Relaxed surfaces of InNNi3 (Pm-3m)

Miller indices refer to the conventional cell with roughly a = 3.8 Å. A slab's termination, or an adsorbate's site, needn't be the most stable one. Unless it was free, the lattice is the bulk crystal's, which may come from another functional.

A (100) slab (2 In, 2 N and 6 Ni atoms), relaxed in RPBE with the first 5 atoms held:
10
Lattice="3.9116 0 0 0 3.9116 0 0 0 20.2074" pbc="T T F"
In 0 0 5.607
Ni 1.956 1.956 6.024
Ni 1.956 0 7.876
Ni 0 1.956 7.876
N 1.956 1.956 7.876
In 0 0 9.832
Ni 1.956 1.956 9.832
Ni 1.956 0 11.69
Ni 0 1.956 11.69
N 1.956 1.956 11.799

A (100) slab with O added as an adsorbate (4 In, 4 N, 12 Ni and 1 O atoms), relaxed in RPBE with the first 10 atoms held:
21
Lattice="3.9116 3.9116 0 -3.9116 3.9116 0 0 0 20.2074" pbc="T T F"
N -1.956 1.956 5.909
N 1.956 1.956 5.909
Ni 0 1.956 6.018
Ni -1.956 3.912 6.018
Ni 1.956 3.912 6.018
Ni 0 5.867 6.018
In 0 0 7.876
Ni -1.956 1.956 7.876
Ni 1.956 1.956 7.876
In 0 3.912 7.876
Ni -0.003 5.867 9.644
Ni 0.004 1.956 9.761
N 1.95 1.956 9.848
N -1.953 1.956 9.925
Ni -1.981 3.899 9.926
Ni 1.931 3.924 9.926
Ni -1.532 5.867 11.644
Ni 1.286 5.867 11.737
In -0.014 0.22 12.27
In -0.014 3.692 12.27
O -1.056 1.956 12.957

A (100) slab with O added as an adsorbate (4 In, 4 N, 12 Ni and 1 O atoms), relaxed in RPBE with the first 10 atoms held:
21
Lattice="3.9116 3.9116 0 -3.9116 3.9116 0 0 0 20.2074" pbc="T T F"
N -1.956 1.956 5.909
N 1.956 1.956 5.909
Ni 0 1.956 6.018
Ni -1.956 3.912 6.018
Ni 1.956 3.912 6.018
Ni 0 5.867 6.018
In 0 0 7.876
Ni -1.956 1.956 7.876
Ni 1.956 1.956 7.876
In 0 3.912 7.876
Ni 0.034 1.951 9.818
N 1.977 1.977 9.82
Ni -1.96 3.946 9.818
Ni 1.972 3.951 9.814
Ni 0.039 5.884 9.814
N -1.925 1.987 9.851
Ni 2 2 11.666
Ni -1.787 2.124 11.674
In 0.143 0.143 12.292
In 0.176 4.088 12.342
O 2.716 2.716 13.209

A (100) slab (4 In, 4 N and 12 Ni atoms), relaxed in RPBE with the first 10 atoms held:
20
Lattice="3.9116 3.9116 0 -3.9116 3.9116 0 0 0 20.2074" pbc="T T F"
N -1.956 1.956 5.909
N 1.956 1.956 5.909
Ni 0 1.956 6.018
Ni -1.956 3.912 6.018
Ni 1.956 3.912 6.018
Ni 0 5.867 6.018
In 0 0 7.876
Ni -1.956 1.956 7.876
Ni 1.956 1.956 7.876
In 0 3.912 7.876
Ni -0.003 1.956 9.829
N 1.953 1.956 9.842
Ni -1.958 3.912 9.821
Ni 1.954 3.912 9.821
Ni -0.003 5.867 9.808
N 1.953 5.867 9.842
Ni -1.938 5.867 11.689
Ni 1.926 5.867 11.689
In -0.005 0.014 12.099
In -0.005 3.897 12.099

A (100) slab with CO added as an adsorbate (1 C, 4 In, 4 N, 12 Ni and 1 O atoms), relaxed in RPBE with the first 10 atoms held:
22
Lattice="3.9116 3.9116 0 -3.9116 3.9116 0 0 0 20.2074" pbc="T T F"
N -1.956 1.956 5.909
N 1.956 1.956 5.909
Ni 0 1.956 6.018
Ni -1.956 3.912 6.018
Ni 1.956 3.912 6.018
Ni 0 5.867 6.018
In 0 0 7.876
Ni -1.956 1.956 7.876
Ni 1.956 1.956 7.876
In 0 3.912 7.876
N -1.956 1.956 9.804
Ni 0.006 1.955 9.834
Ni -1.956 3.918 9.834
Ni 1.956 3.905 9.834
Ni -0.006 5.867 9.834
N 1.956 1.955 9.869
Ni -1.956 1.955 11.652
Ni 1.956 1.956 11.805
In 0 0 11.997
In 0 3.911 11.997
C 1.956 1.958 13.582
O 1.956 1.96 14.744
